Relaxed structures from a DFT study of interstitial B at the coincidence interface of NiAl(110) with O-terminated α-quartz SiO2(0001)

They can include metastable forms and reference structures, such as a clean host or a free molecule. Learned potentials proposed many of the starting structures, and made any amorphous part.

A slab (Al92BNi92O96Si40, net moment 1.6 μB), relaxed in r2SCAN with the first 54 atoms held:
321
Lattice="8.5906 0 0 0 20.2483 0 0 0 36.5" pbc="T T F"
Si 1.721 12.199 15.049
O 2.204 10.683 15.067
Si 1.805 7.101 15.336
Si 5.924 9.851 15.316
Si 1.688 17.089 15.341
Si 6.051 14.707 15.378
Si 6.151 19.43 15.353
Si 1.35 2.234 15.541
Si 5.831 4.633 15.468
O 5.475 0.411 16.125
O 1.165 8.38 16.137
O 6.087 8.532 16.229
O 5.422 11.062 16.289
O 6.557 13.489 16.318
O 2.344 15.921 16.283
O 1.01 3.581 16.354
O 2.326 6.003 16.386
O 5.229 15.69 16.383
O 0.728 17.831 16.438
O 6.41 18.176 16.367
O 6.87 3.853 16.504
Al 2.36 9.73 16.47
O 1.416 0.973 16.603
O 4.889 5.296 16.65
O 1.46 12.817 16.575
Al 8.49 4.444 17.481
Al 3.287 5 17.531
Al 5.874 12.322 17.498
Al 5.809 16.915 17.548
Al 3.006 16.685 17.829
Al 0.069 16.781 17.811
Al 0.117 0.612 17.944
Al 2.833 0.674 17.907
Al 5.644 0.659 17.853
Al 0.334 8.46 17.875
Al 0.188 12.48 17.932
Al 2.891 12.56 17.924
Ni 1.487 14.754 17.912
Al 5.774 8.43 17.958
Ni 4.417 14.513 18.017
Ni 7.367 14.653 18.017
Al 5.869 4.613 18.116
Ni 4.17 10.477 18.078
Ni 1.561 18.764 18.133
Ni 7.201 18.951 18.122
Ni 7.101 2.482 18.219
Ni 1.925 3.15 18.195
Ni 1.363 6.28 18.234
Ni 4.206 18.799 18.171
Ni 4.3 2.659 18.31
Ni 7.466 6.517 18.319
Ni 7.521 10.481 18.267
Ni 2.962 8.428 18.371
Ni 1.549 10.507 18.466
O 3.62 18.617 6.502
O 4.516 12.815 6.594
O 8.094 16.004 6.607
O 0.291 10.148 6.72
O 0.007 0.394 6.844
O 4.615 2.852 6.846
O 8.557 5.292 6.849
O 4.348 7.269 6.869
O 5.253 11.875 7.679
O 0.923 4.362 7.765
O 5.014 16.923 7.787
O 0.912 19.726 7.816
O 5.274 1.829 7.909
O 0.966 9.303 7.918
Si 3.85 18.122 8.015
O 5.217 6.63 8.068
Si 4.052 12.868 8.143
Si 7.528 16.322 8.051
Si 8.336 10.337 8.232
O 6.293 17.475 8.17
Si 8.287 0.369 8.43
Si 4.067 2.819 8.366
Si 8.297 5.2 8.44
Si 3.971 7.627 8.401
O 2.63 12.286 8.58
O 6.917 9.77 8.678
O 6.964 14.954 8.745
O 2.581 17.402 8.698
O 2.621 2.279 8.757
O 7.056 4.423 9.071
O 2.669 7.04 9.105
O 4.366 9.041 9.065
O 0.116 11.643 9.104
O 4.425 14.099 9.107
O 8.554 17.045 9.09
O 4.405 19.228 9.069
O 7.018 19.917 9.061
O 0.129 1.601 9.386
O 4.448 3.979 9.425
O 0.093 6.423 9.421
Si 5.735 9.573 9.749
Si 1.529 12.128 9.747
Si 5.808 14.618 9.797
Si 1.384 17.335 9.763
Si 5.695 19.638 9.93
Si 1.565 2.074 9.953
Si 5.846 4.386 10.13
Si 1.427 6.998 10.13
O 5.403 10.953 10.512
O 1.347 13.518 10.524
O 1.289 18.725 10.611
O 5.352 0.792 10.682
O 1.102 8.477 10.688
O 5.469 15.913 10.691
O 1.328 3.461 10.762
O 5.669 5.838 10.816
O 6.233 8.461 10.814
O 2.006 10.987 10.791
O 6.306 13.432 10.782
O 1.714 16.149 10.815
O 2.147 0.959 10.963
O 5.997 18.515 11.059
O 6.157 3.275 11.268
O 1.823 5.999 11.356
Si 1.655 9.666 11.636
Si 5.829 12.11 11.556
Si 1.589 14.736 11.551
Si 6.063 7.13 11.69
Si 5.787 17.074 11.747
Si 1.778 19.814 11.689
Si 5.725 1.824 11.849
Si 1.516 4.524 11.953
O 3.014 9.156 12.33
O 2.978 14.536 12.371
O 7.461 6.893 12.469
O 7.065 11.629 12.46
O 4.532 12.42 12.477
O 0.286 14.746 12.534
O 3.071 19.316 12.513
O 7.15 16.767 12.577
O 4.382 2.006 12.743
O 0.518 10.002 12.729
O 4.486 17.105 12.731
O 0.581 20.116 12.73
O 6.929 1.279 12.766
O 0.125 4.592 12.814
O 4.872 7.338 12.763
O 2.749 4.113 12.926
Si 3.886 13.625 13.338
Si 3.948 8.472 13.431
Si 8.174 15.881 13.443
Si 8.122 11.023 13.493
Si 3.876 18.369 13.533
Si 8.121 0.66 13.641
Si 8.047 5.869 13.561
Si 3.683 3.058 13.719
O 0.822 16.733 14.042
O 4.851 9.607 14.132
O 5.102 14.36 14.113
O 5.176 19.107 14.118
O 0.359 12.251 14.18
O 0.23 1.9 14.435
O 0.664 6.548 14.374
O 4.874 3.826 14.499
O 2.901 13.115 14.5
O 6.825 5.527 14.576
O 3.068 7.731 14.57
O 7.355 10.218 14.66
O 7.587 19.859 14.744
O 2.796 2.309 14.84
O 7.402 15.331 14.755
O 2.925 17.975 14.787
Ni 7.178 16.691 19.722
Ni 4.482 12.617 19.766
Ni 7.214 12.616 19.83
Ni 1.526 16.651 19.847
Ni 4.453 16.68 19.781
Ni 7.223 0.532 19.928
Al 0.121 14.621 19.902
Al 2.964 14.636 19.871
Al 5.851 14.646 19.899
Ni 1.517 0.439 19.989
Ni 4.36 0.493 19.995
Al 0.158 2.54 19.965
Ni 7.337 4.528 20.026
Ni 4.3 4.555 20.016
Al 5.811 6.528 20.033
Al 2.988 6.611 20.003
Ni 7.273 8.547 19.993
Al 5.835 10.59 19.982
Ni 1.552 12.591 20.021
Al 0.064 18.7 19.986
Al 5.802 18.743 19.992
Al 5.796 2.544 20.132
Ni 1.556 4.576 20.144
Ni 4.519 8.58 20.119
Al 2.919 18.691 20.058
Al 2.915 2.481 20.182
Al 0.156 6.569 20.215
Ni 1.476 8.594 20.242
Al 0.074 10.597 20.238
Al 3.063 10.56 20.167
Ni 1.545 14.635 21.886
Ni 7.242 14.644 21.915
Ni 4.416 14.657 21.89
Al 0.069 16.654 21.9
Al 2.977 16.655 21.906
Al 5.835 16.672 21.912
Al 0.081 0.476 22.006
Al 5.827 0.474 22.022
Ni 7.281 2.496 22.038
Ni 4.408 6.54 22.034
Al 0.078 12.637 22.017
Al 3.018 12.634 21.996
Al 5.819 12.636 21.957
Ni 1.488 18.679 22.014
Ni 4.405 18.68 21.998
Ni 7.249 18.693 22.011
Al 2.946 0.461 22.053
Ni 1.485 2.505 22.099
Ni 4.396 2.493 22.099
Al 0.095 4.528 22.117
Al 2.973 4.528 22.123
Al 5.829 4.519 22.071
Ni 7.229 6.528 22.088
Ni 1.585 6.557 22.134
Al 3 8.57 22.122
Al 5.859 8.564 22.093
Ni 1.573 10.609 22.128
Ni 4.453 10.597 22.115
Ni 7.199 10.62 22.11
Al 0.074 8.572 22.152
Al 0.104 14.639 23.947
Al 2.969 14.643 23.944
Ni 1.537 16.662 23.911
Ni 4.414 0.469 24.05
Ni 7.253 0.469 24.049
Ni 1.56 12.603 24.032
Al 5.82 14.654 23.959
Ni 4.406 16.682 23.975
Ni 7.237 16.666 23.998
Al 0.098 18.694 24.024
Al 2.949 18.699 24.007
Al 5.826 18.688 24.026
Ni 1.51 0.496 24.054
Al 0.079 2.515 24.113
Al 2.964 2.498 24.103
Al 5.847 2.49 24.123
Ni 1.527 4.539 24.125
Ni 4.439 4.493 24.138
Al 3.012 6.543 24.119
Al 5.799 6.54 24.119
Al 0.089 6.552 24.128
Ni 1.539 8.578 24.142
Ni 4.423 8.581 24.119
Ni 7.244 8.581 24.132
Al 0.093 10.599 24.092
Al 2.983 10.6 24.105
Al 5.834 10.611 24.129
Ni 4.418 12.621 24.095
Ni 7.217 12.623 24.052
Ni 7.229 4.534 24.169
Ni 7.287 14.667 25.948
Al 0.178 16.658 25.928
Al 2.966 0.475 26.049
Al 0.09 12.624 25.995
Ni 1.545 14.617 25.972
Ni 4.351 14.677 25.953
Al 2.917 16.67 25.963
Ni 4.346 18.693 26.002
Ni 7.29 18.661 26.027
Al 5.838 0.419 26.096
Al 0.105 0.469 26.062
Ni 1.533 2.5 26.11
Ni 4.412 2.478 26.144
Al 2.978 4.507 26.095
Al 0.111 4.565 26.145
Ni 1.617 6.561 26.072
Ni 7.158 6.562 26.083
Al 2.992 8.592 26.122
Al 5.808 8.582 26.148
Ni 1.517 10.589 26.103
Ni 4.406 10.609 26.095
Ni 7.263 10.598 26.111
Al 2.992 12.615 26.109
Al 5.787 16.654 26.085
Ni 1.542 18.71 26.06
Ni 7.269 2.506 26.158
Ni 4.387 6.548 26.203
Al 0.091 8.54 26.158
Al 5.777 12.703 26.209
Al 5.823 4.52 26.283
Ni 0.1 6.548 27.928
Ni 1.477 12.636 27.924
Ni 7.347 12.61 27.944
Ni 4.192 16.562 27.947
Ni 7.456 16.641 27.853
Ni 1.584 0.394 27.98
Ni 4.391 0.455 28.032
Ni 7.266 0.461 28.026
Ni 5.874 14.742 27.957
Ni 1.494 16.665 28.034
Ni 5.787 18.507 27.956
Ni 1.584 4.415 28.074
Ni 7.247 8.644 28.101
Ni 1.563 8.687 28.063
Ni 4.368 8.662 28.079
Al 0.074 14.586 28.061
Al 2.985 14.557 28.079
Al 0.065 18.744 28.098
Al 0.18 2.354 28.243
Al 2.96 2.414 28.246
Al 5.839 2.46 28.238
Ni 4.107 4.563 28.203
Al 5.847 10.639 28.158
Al 0.103 10.654 28.246
Al 2.954 10.69 28.163
Al 3.05 18.656 28.165
Ni 7.581 4.405 28.28
Al 2.799 6.613 28.26
Al 5.875 6.639 28.263
B 5.836 4.544 28.836
Al 5.866 16.717 29.581
Al 5.857 19.911 29.724
Al 0.159 7.955 29.795
Al 0.475 5.317 29.908
Al 8.584 16.666 29.955

A slab (Al92BNi92O96Si40, net moment 1.6 μB), relaxed in r2SCAN with the first 54 atoms held:
321
Lattice="8.5906 0 0 0 20.2483 0 0 0 36.5" pbc="T T F"
Si 1.721 12.199 15.049
O 2.204 10.683 15.067
Si 1.805 7.101 15.336
Si 5.924 9.851 15.316
Si 1.688 17.089 15.341
Si 6.051 14.707 15.378
Si 6.151 19.43 15.353
Si 1.35 2.234 15.541
Si 5.831 4.633 15.468
O 5.475 0.411 16.125
O 1.165 8.38 16.137
O 6.087 8.532 16.229
O 5.422 11.062 16.289
O 6.557 13.489 16.318
O 2.344 15.921 16.283
O 1.01 3.581 16.354
O 2.326 6.003 16.386
O 5.229 15.69 16.383
O 0.728 17.831 16.438
O 6.41 18.176 16.367
O 6.87 3.853 16.504
Al 2.36 9.73 16.47
O 1.416 0.973 16.603
O 4.889 5.296 16.65
O 1.46 12.817 16.575
Al 8.49 4.444 17.481
Al 3.287 5 17.531
Al 5.874 12.322 17.498
Al 5.809 16.915 17.548
Al 3.006 16.685 17.829
Al 0.069 16.781 17.811
Al 0.117 0.612 17.944
Al 2.833 0.674 17.907
Al 5.644 0.659 17.853
Al 0.334 8.46 17.875
Al 0.188 12.48 17.932
Al 2.891 12.56 17.924
Ni 1.487 14.754 17.912
Al 5.774 8.43 17.958
Ni 4.417 14.513 18.017
Ni 7.367 14.653 18.017
Al 5.869 4.613 18.116
Ni 4.17 10.477 18.078
Ni 1.561 18.764 18.133
Ni 7.201 18.951 18.122
Ni 7.101 2.482 18.219
Ni 1.925 3.15 18.195
Ni 1.363 6.28 18.234
Ni 4.206 18.799 18.171
Ni 4.3 2.659 18.31
Ni 7.466 6.517 18.319
Ni 7.521 10.481 18.267
Ni 2.962 8.428 18.371
Ni 1.549 10.507 18.466
O 3.618 18.619 6.504
O 4.516 12.814 6.595
O 8.09 16.009 6.604
O 0.29 10.149 6.72
O 0.006 0.401 6.84
O 4.613 2.852 6.846
O 8.556 5.292 6.85
O 4.348 7.269 6.87
O 5.252 11.874 7.681
O 0.922 4.362 7.766
O 5.012 16.925 7.787
O 0.907 19.727 7.811
O 5.272 1.828 7.909
O 0.965 9.304 7.917
Si 7.525 16.325 8.049
Si 3.847 18.122 8.017
O 5.217 6.63 8.069
Si 4.051 12.868 8.144
Si 8.335 10.337 8.232
O 6.29 17.476 8.171
Si 8.285 0.371 8.427
Si 4.066 2.819 8.366
Si 8.296 5.201 8.44
Si 3.971 7.627 8.402
O 2.629 12.287 8.58
O 6.917 9.77 8.678
O 6.961 14.955 8.74
O 2.578 17.402 8.698
O 2.62 2.279 8.757
O 7.056 4.423 9.072
O 2.669 7.04 9.105
O 4.365 9.04 9.066
O 0.115 11.643 9.106
O 4.424 14.099 9.107
O 8.551 17.045 9.089
O 4.401 19.227 9.072
O 7.013 19.921 9.054
O 0.127 1.6 9.386
O 4.447 3.979 9.425
O 0.092 6.423 9.422
Si 5.734 9.573 9.749
Si 1.529 12.127 9.748
Si 5.808 14.618 9.795
Si 1.381 17.335 9.763
Si 5.694 19.638 9.928
Si 1.564 2.074 9.953
Si 5.845 4.386 10.13
Si 1.427 6.998 10.13
O 5.404 10.952 10.513
O 1.347 13.517 10.525
O 1.286 18.725 10.611
O 5.352 0.791 10.683
O 1.101 8.476 10.689
O 5.472 15.912 10.691
O 1.327 3.46 10.763
O 5.668 5.838 10.816
O 6.234 8.46 10.814
O 2.007 10.986 10.79
O 6.308 13.431 10.778
O 1.71 16.149 10.814
O 2.146 0.959 10.963
O 6.002 18.515 11.056
O 6.157 3.274 11.268
O 1.822 5.998 11.356
Si 1.654 9.666 11.636
Si 5.829 12.112 11.555
Si 1.588 14.736 11.551
Si 6.063 7.129 11.69
Si 5.789 17.075 11.746
Si 1.777 19.813 11.689
Si 5.725 1.824 11.849
Si 1.515 4.523 11.953
O 3.014 9.156 12.33
O 2.977 14.538 12.372
O 7.461 6.892 12.469
O 7.064 11.632 12.462
O 4.531 12.424 12.474
O 0.284 14.746 12.534
O 3.07 19.315 12.512
O 7.151 16.768 12.578
O 4.381 2.006 12.743
O 0.517 10.004 12.728
O 4.488 17.106 12.729
O 0.581 20.116 12.73
O 6.929 1.28 12.767
O 0.125 4.592 12.815
O 4.872 7.338 12.763
O 2.749 4.112 12.925
Si 3.886 13.627 13.338
Si 3.948 8.472 13.431
Si 8.174 15.881 13.444
Si 8.121 11.024 13.493
Si 3.876 18.369 13.532
Si 8.121 0.66 13.641
Si 8.047 5.868 13.562
Si 3.683 3.058 13.72
O 0.822 16.733 14.042
O 4.851 9.607 14.132
O 5.101 14.361 14.113
O 5.176 19.107 14.118
O 0.358 12.251 14.18
O 0.23 1.9 14.435
O 0.664 6.549 14.373
O 4.874 3.827 14.499
O 2.901 13.115 14.499
O 6.825 5.527 14.576
O 3.068 7.731 14.57
O 7.354 10.218 14.66
O 7.587 19.859 14.745
O 2.796 2.309 14.84
O 7.402 15.331 14.755
O 2.925 17.974 14.786
Ni 7.177 16.687 19.721
Ni 4.482 12.616 19.765
Ni 7.212 12.615 19.826
Ni 1.525 16.65 19.849
Ni 4.453 16.68 19.779
Ni 7.222 0.532 19.931
Al 0.12 14.62 19.903
Al 2.965 14.635 19.872
Al 5.85 14.645 19.9
Ni 1.516 0.439 19.992
Ni 4.359 0.49 19.998
Al 0.159 2.537 19.963
Ni 7.34 4.526 20.017
Ni 4.299 4.556 20.009
Al 5.814 6.529 20.032
Al 2.99 6.614 19.999
Ni 7.274 8.549 19.999
Al 5.836 10.588 19.986
Ni 1.554 12.592 20.019
Al 0.062 18.698 19.989
Al 5.802 18.742 19.994
Al 5.793 2.54 20.13
Ni 1.556 4.578 20.128
Ni 4.52 8.58 20.13
Al 2.918 18.69 20.058
Al 2.913 2.477 20.178
Al 0.154 6.572 20.209
Ni 1.476 8.596 20.247
Al 0.076 10.597 20.239
Al 3.063 10.558 20.174
Ni 1.547 14.632 21.888
Ni 7.238 14.641 21.92
Ni 4.417 14.652 21.895
Al 0.065 16.654 21.9
Al 2.978 16.652 21.905
Al 5.835 16.671 21.913
Al 0.079 0.471 22.01
Al 5.819 0.472 22.029
Ni 7.28 2.492 22.03
Ni 4.415 6.543 22.027
Al 0.08 12.639 22.01
Al 3.02 12.627 21.997
Al 5.817 12.63 21.955
Ni 1.49 18.676 22.018
Ni 4.403 18.672 21.996
Ni 7.243 18.694 22.017
Al 2.949 0.459 22.059
Ni 1.488 2.499 22.097
Ni 4.39 2.5 22.096
Al 0.101 4.521 22.101
Al 2.965 4.528 22.105
Al 5.832 4.519 22.059
Ni 7.237 6.519 22.087
Ni 1.575 6.554 22.117
Al 2.991 8.57 22.132
Al 5.878 8.562 22.109
Ni 1.564 10.604 22.142
Ni 4.458 10.581 22.131
Ni 7.208 10.625 22.117
Al 0.073 8.572 22.162
Al 0.103 14.644 23.945
Al 2.971 14.642 23.947
Ni 1.537 16.661 23.906
Ni 1.553 12.61 24.02
Ni 7.224 12.635 24.033
Al 5.816 14.655 23.963
Ni 4.401 16.682 23.976
Ni 7.232 16.668 24.002
Al 0.094 18.694 24.026
Al 2.948 18.701 24.013
Al 5.817 18.692 24.034
Ni 1.512 0.488 24.061
Ni 4.406 0.483 24.077
Ni 7.245 0.472 24.062
Al 0.083 2.504 24.1
Al 2.96 2.498 24.107
Al 5.835 2.489 24.1
Ni 1.522 4.521 24.118
Ni 4.423 4.501 24.101
Ni 7.254 4.518 24.141
Al 0.087 6.543 24.13
Al 2.998 6.541 24.071
Al 5.842 6.54 24.121
Ni 4.431 8.574 24.111
Al 0.097 10.6 24.118
Al 2.977 10.596 24.113
Al 5.854 10.605 24.142
Ni 4.424 12.615 24.094
Ni 1.505 8.575 24.178
Ni 7.291 8.573 24.193
Ni 7.287 14.665 25.946
Al 0.174 16.661 25.929
Ni 1.617 6.532 26.016
Al 0.093 12.618 25.99
Ni 1.537 14.619 25.97
Ni 4.349 14.681 25.96
Al 2.909 16.672 25.963
Ni 4.333 18.691 26.015
Ni 7.29 18.661 26.029
Al 5.832 0.411 26.116
Al 0.098 0.477 26.066
Al 2.951 0.484 26.069
Ni 1.514 2.502 26.108
Ni 7.254 2.494 26.11
Al 2.975 4.494 26.12
Ni 4.358 6.535 26.062
Al 2.993 8.585 26.094
Al 5.817 8.58 26.128
Ni 1.523 10.589 26.134
Ni 4.41 10.624 26.084
Ni 7.284 10.581 26.147
Al 2.985 12.627 26.1
Al 5.785 16.659 26.094
Ni 1.532 18.718 26.067
Ni 4.419 2.485 26.159
Al 5.826 4.519 26.168
Al 0.11 4.561 26.167
Ni 7.231 6.544 26.179
Al 5.788 12.707 26.209
Al 0.117 8.526 26.324
Ni 1.46 12.634 27.931
Ni 7.377 12.576 27.947
Ni 4.184 16.582 27.947
Ni 7.458 16.663 27.857
Ni 1.543 0.46 27.995
Ni 4.367 0.474 28.038
Ni 7.282 0.525 28.038
Ni 1.563 4.472 28.047
Ni 4.361 8.719 28.04
Ni 5.877 14.748 27.956
Ni 1.488 16.686 28.032
Ni 5.788 18.538 27.971
Ni 4.346 4.491 28.146
Ni 0.352 6.628 28.07
Al 5.597 6.612 28.095
Al 0.059 14.593 28.063
Al 2.97 14.569 28.077
Al 0.052 18.775 28.108
Al 0.1 2.505 28.209
Al 2.947 2.463 28.232
Al 5.851 2.509 28.224
Ni 7.302 4.642 28.16
Al 2.891 6.552 28.212
Ni 1.861 8.722 28.184
Al 5.834 10.68 28.169
Al 3.018 10.8 28.188
Al 3.026 18.685 28.168
Ni 6.957 8.55 28.259
Al 0.12 10.574 28.281
B 0.143 8.376 28.846
Al 5.862 16.72 29.572
Al 5.86 19.979 29.715
Al 7.536 6.615 29.862
Al 5.752 4.703 30.023
Al 8.588 16.682 29.954

A slab (Al92Ni92O96Si40, net moment 1.6 μB), relaxed in r2SCAN with the first 54 atoms held:
320
Lattice="8.5906 0 0 0 20.2483 0 0 0 36.5" pbc="T T F"
Si 1.721 12.199 15.049
O 2.204 10.683 15.067
Si 1.805 7.101 15.336
Si 5.924 9.851 15.316
Si 1.688 17.089 15.341
Si 6.051 14.707 15.378
Si 6.151 19.43 15.353
Si 1.35 2.234 15.541
Si 5.831 4.633 15.468
O 5.475 0.411 16.125
O 1.165 8.38 16.137
O 6.087 8.532 16.229
O 5.422 11.062 16.289
O 6.557 13.489 16.318
O 2.344 15.921 16.283
O 1.01 3.581 16.354
O 2.326 6.003 16.386
O 5.229 15.69 16.383
O 0.728 17.831 16.438
O 6.41 18.176 16.367
O 6.87 3.853 16.504
Al 2.36 9.73 16.47
O 1.416 0.973 16.603
O 4.889 5.296 16.65
O 1.46 12.817 16.575
Al 8.49 4.444 17.481
Al 3.287 5 17.531
Al 5.874 12.322 17.498
Al 5.809 16.915 17.548
Al 3.006 16.685 17.829
Al 0.069 16.781 17.811
Al 0.117 0.612 17.944
Al 2.833 0.674 17.907
Al 5.644 0.659 17.853
Al 0.334 8.46 17.875
Al 0.188 12.48 17.932
Al 2.891 12.56 17.924
Ni 1.487 14.754 17.912
Al 5.774 8.43 17.958
Ni 4.417 14.513 18.017
Ni 7.367 14.653 18.017
Al 5.869 4.613 18.116
Ni 4.17 10.477 18.078
Ni 1.561 18.764 18.133
Ni 7.201 18.951 18.122
Ni 7.101 2.482 18.219
Ni 1.925 3.15 18.195
Ni 1.363 6.28 18.234
Ni 4.206 18.799 18.171
Ni 4.3 2.659 18.31
Ni 7.466 6.517 18.319
Ni 7.521 10.481 18.267
Ni 2.962 8.428 18.371
Ni 1.549 10.507 18.466
O 3.609 18.624 6.506
O 4.513 12.817 6.594
O 8.093 16.013 6.605
O 0.291 10.149 6.721
O 0.012 0.391 6.844
O 4.612 2.854 6.845
O 8.557 5.289 6.851
O 4.348 7.268 6.871
O 5.25 11.876 7.678
O 0.923 4.361 7.767
O 5.012 16.928 7.782
O 0.912 19.722 7.819
O 5.272 1.829 7.905
O 0.966 9.304 7.918
Si 7.525 16.327 8.05
Si 3.846 18.124 8.017
O 5.218 6.63 8.07
Si 4.049 12.87 8.143
Si 8.336 10.337 8.233
O 6.29 17.478 8.173
Si 8.288 0.368 8.43
Si 4.067 2.819 8.366
Si 8.297 5.199 8.441
Si 3.971 7.626 8.402
O 2.627 12.288 8.579
O 6.917 9.77 8.678
O 6.96 14.956 8.739
O 2.578 17.402 8.699
O 2.621 2.278 8.757
O 7.056 4.422 9.073
O 2.669 7.04 9.106
O 4.365 9.04 9.066
O 0.115 11.643 9.106
O 4.422 14.1 9.107
O 8.551 17.045 9.092
O 4.402 19.228 9.072
O 7.014 19.921 9.056
O 0.129 1.599 9.385
O 4.448 3.978 9.425
O 0.092 6.423 9.422
Si 5.735 9.573 9.749
Si 1.529 12.127 9.748
Si 5.807 14.618 9.794
Si 1.381 17.335 9.764
Si 5.694 19.638 9.929
Si 1.565 2.074 9.953
Si 5.845 4.386 10.131
Si 1.427 6.998 10.13
O 5.404 10.953 10.512
O 1.347 13.517 10.527
O 1.286 18.725 10.613
O 5.352 0.792 10.683
O 1.101 8.476 10.689
O 5.471 15.913 10.69
O 1.327 3.46 10.762
O 5.668 5.837 10.816
O 6.233 8.46 10.814
O 2.008 10.985 10.789
O 6.308 13.432 10.777
O 1.711 16.149 10.815
O 2.147 0.958 10.963
O 6.001 18.516 11.057
O 6.157 3.274 11.269
O 1.823 5.998 11.357
Si 1.655 9.666 11.636
Si 5.829 12.112 11.554
Si 1.588 14.736 11.552
Si 6.062 7.129 11.69
Si 5.788 17.074 11.746
Si 1.778 19.813 11.69
Si 5.725 1.823 11.85
Si 1.515 4.523 11.953
O 3.014 9.156 12.33
O 2.977 14.539 12.373
O 7.461 6.892 12.469
O 7.064 11.633 12.461
O 4.531 12.424 12.473
O 0.284 14.746 12.535
O 3.071 19.316 12.512
O 7.151 16.768 12.577
O 4.381 2.006 12.744
O 0.517 10.005 12.727
O 4.488 17.106 12.729
O 0.581 20.117 12.731
O 6.929 1.279 12.767
O 0.125 4.591 12.815
O 4.872 7.338 12.764
O 2.749 4.112 12.926
Si 3.886 13.627 13.338
Si 3.948 8.472 13.431
Si 8.173 15.882 13.444
Si 8.121 11.024 13.493
Si 3.877 18.368 13.533
Si 8.121 0.66 13.642
Si 8.047 5.868 13.561
Si 3.683 3.058 13.72
O 0.822 16.733 14.042
O 4.851 9.607 14.132
O 5.102 14.36 14.114
O 5.176 19.107 14.118
O 0.358 12.252 14.181
O 0.23 1.9 14.435
O 0.664 6.548 14.373
O 4.874 3.827 14.499
O 2.901 13.114 14.499
O 6.825 5.526 14.576
O 3.068 7.731 14.57
O 7.354 10.218 14.659
O 7.588 19.859 14.745
O 2.796 2.309 14.84
O 7.402 15.331 14.755
O 2.925 17.974 14.786
Ni 7.177 16.689 19.721
Ni 4.482 12.617 19.765
Ni 7.213 12.615 19.832
Ni 1.525 16.651 19.849
Ni 4.454 16.677 19.779
Ni 7.222 0.531 19.931
Al 0.121 14.62 19.904
Al 2.964 14.635 19.872
Al 5.851 14.644 19.9
Ni 1.516 0.434 19.991
Ni 4.361 0.493 19.999
Al 0.158 2.536 19.961
Ni 7.345 4.529 20.016
Ni 4.295 4.554 20.005
Al 5.812 6.529 20.033
Al 2.988 6.613 20.001
Ni 7.273 8.548 19.999
Al 5.835 10.589 19.984
Ni 1.553 12.591 20.023
Al 0.062 18.697 19.987
Al 5.8 18.743 19.993
Al 5.796 2.542 20.129
Ni 1.554 4.577 20.13
Ni 4.518 8.579 20.126
Al 2.921 18.689 20.059
Al 2.911 2.475 20.176
Al 0.159 6.575 20.212
Ni 1.48 8.598 20.248
Al 0.076 10.597 20.239
Al 3.064 10.56 20.17
Ni 1.546 14.634 21.889
Ni 7.24 14.642 21.921
Ni 4.417 14.656 21.895
Al 0.067 16.652 21.9
Al 2.978 16.654 21.906
Al 5.834 16.672 21.913
Al 0.076 0.471 22.011
Al 5.824 0.474 22.03
Ni 7.288 2.497 22.029
Al 5.832 4.519 22.049
Ni 4.405 6.534 22.03
Al 0.08 12.637 22.019
Al 3.02 12.633 21.999
Al 5.818 12.634 21.959
Ni 1.487 18.677 22.016
Ni 4.405 18.677 22.002
Ni 7.244 18.689 22.011
Al 2.946 0.458 22.056
Ni 1.482 2.491 22.09
Ni 4.386 2.495 22.086
Al 0.109 4.527 22.104
Al 2.957 4.527 22.105
Ni 7.239 6.527 22.083
Ni 1.584 6.562 22.132
Al 3.003 8.571 22.132
Al 5.862 8.562 22.104
Ni 1.574 10.61 22.135
Ni 4.454 10.595 22.122
Ni 7.201 10.624 22.109
Al 0.076 8.575 22.159
Al 0.104 14.639 23.95
Al 2.97 14.645 23.948
Ni 1.534 16.662 23.906
Ni 1.564 12.604 24.034
Al 5.819 14.655 23.963
Ni 4.405 16.684 23.976
Ni 7.234 16.667 23.997
Al 0.092 18.698 24.026
Al 2.946 18.701 24.012
Al 5.823 18.696 24.036
Ni 1.506 0.492 24.06
Ni 4.406 0.482 24.073
Ni 7.25 0.482 24.07
Al 0.086 2.516 24.109
Al 2.952 2.499 24.094
Al 5.842 2.491 24.088
Ni 1.529 4.542 24.142
Ni 4.411 4.495 24.078
Ni 7.258 4.533 24.123
Al 3.008 6.544 24.118
Al 5.811 6.537 24.102
Al 0.1 6.55 24.131
Ni 4.422 8.567 24.142
Al 0.094 10.597 24.099
Al 2.987 10.597 24.116
Al 5.838 10.605 24.135
Ni 4.419 12.62 24.099
Ni 7.217 12.624 24.051
Ni 1.542 8.576 24.159
Ni 7.256 8.564 24.155
Al 0.177 16.661 25.927
Al 0.094 12.627 25.999
Ni 1.544 14.619 25.973
Ni 4.352 14.683 25.957
Ni 7.285 14.672 25.951
Al 2.911 16.676 25.962
Ni 4.33 18.695 26.01
Ni 7.298 18.664 26.031
Al 5.833 0.413 26.119
Al 0.101 0.489 26.072
Al 2.95 0.485 26.067
Ni 1.533 2.523 26.12
Ni 4.41 2.466 26.106
Ni 7.246 2.504 26.128
Al 3.008 4.512 26.112
Al 5.798 4.517 26.112
Ni 1.627 6.547 26.092
Ni 7.176 6.547 26.097
Al 2.993 8.592 26.146
Ni 1.522 10.59 26.111
Ni 4.411 10.611 26.108
Ni 7.268 10.601 26.117
Al 2.996 12.618 26.12
Al 5.785 16.666 26.091
Ni 1.53 18.721 26.063
Al 0.097 4.561 26.169
Ni 4.403 6.571 26.167
Al 0.103 8.539 26.176
Al 5.818 8.587 26.156
Al 5.781 12.706 26.215
Ni 0.113 6.541 27.942
Ni 1.478 12.64 27.931
Ni 7.356 12.612 27.949
Ni 4.184 16.599 27.948
Ni 7.459 16.671 27.854
Ni 1.554 0.471 27.992
Ni 4.37 0.487 28.047
Ni 7.28 0.523 28.044
Ni 5.873 14.766 27.958
Ni 1.49 16.694 28.032
Ni 5.787 18.545 27.96
Ni 1.61 4.475 28.073
Ni 7.192 4.491 28.076
Ni 4.397 4.564 28.061
Ni 1.57 8.647 28.096
Ni 7.242 8.636 28.105
Ni 4.396 8.65 28.098
Al 0.072 14.601 28.062
Al 2.979 14.584 28.078
Al 0.06 18.785 28.109
Al 0.114 2.487 28.225
Al 2.983 2.491 28.232
Al 5.806 2.518 28.224
Al 0.113 10.645 28.244
Al 5.856 10.639 28.169
Al 2.955 10.673 28.17
Al 3.026 18.696 28.167
Al 2.9 6.578 28.252
Al 5.89 6.581 28.256
Al 5.865 16.742 29.574
Al 5.859 19.965 29.719
Al 0.114 5.135 29.779
Al 0.12 7.895 29.808
Al 8.586 16.692 29.952
